Sr3Y2O6 (I4/mmm)

Sr3Y2O6 was built from Sr3Sc2O6 (I4/mmm; itself a constructed crystal) by replacing Sc by Y.

Our DFT code relaxed the cell in r2SCAN, with our DFT code's soft PAW datasets, plane waves to 500 eV, Gaussian smearing of 0.02 eV. That geometry also served for the hybrid HSE06 (our DFT code). A copy was also relaxed with PBEsol (our DFT code).

Computing times, on virtual CPUs of a shared AMD EPYC server
Method | k-points | One run
r2SCAN (our DFT code) | 7×7×7 | 73 s on 1 CPU
PBEsol (our DFT code) | 7×7×7 | 34 s on 1 CPU
r2SCAN+D3(BJ)-ATM (our DFT code) | 7×7×7 | 78 s on 1 CPU
TASK (VASP) | 7×7×7 | not given
HISS+SOC (our DFT code) | 4×4×4 | 2 min on 6 CPUs
HSE06 (our DFT code) | 4×4×4 | 34 s on 2 CPUs
One run is the wall time to compute the 11-atom cell from scratch, at fixed geometry with those k-points, plus any analysis of its bands, orbitals and charges, which differs between methods.

A machine-learned potential finds that this structure, once disturbed, distorts and gains at least 44 meV per atom.

Property | Method and value
Band gap (eV) | r2SCAN gives 3.23, HSE06 gives 4.08, PBEsol gives 2.63
Formation energy (eV/atom) | r2SCAN gives −3.220, PBEsol gives −3.027
Volume per atom (Å³) | r2SCAN gives 17.08, PBEsol gives 16.74
Harmonic-mean electron mass (m_e) | r2SCAN gives 0.411, PBEsol gives 0.389
Harmonic-mean hole mass (m_e) | r2SCAN gives 1.43, PBEsol gives 1.38
Mean electronic permittivity | r2SCAN gives 3.62, PBEsol gives 3.98

In r2SCAN the gap is indirect; the valence edge is mainly O p.

At 0 K, r2SCAN finds it unstable, with imaginary vibration at the zone centre (down to 94i cm⁻¹).

The crystal is tetragonal (I4/mmm). Its primitive cell in extended XYZ format, in Å:
11
Lattice="0 -4.2944 0 -4.2944 0 0 2.1472 -2.1472 -10.1861" pbc="T T T"
O -2.147 -2.147 -4.144
O 0 -4.294 -6.042
O -2.147 -4.294 -8.569
O 0 -2.147 -1.617
O 0 -2.147 -8.569
O -2.147 -4.294 -1.617
Y -2.147 -2.147 -2.035
Y 0 -4.294 -8.151
Sr 0 0 0
Sr -2.147 -2.147 -6.471
Sr 0 -4.294 -3.715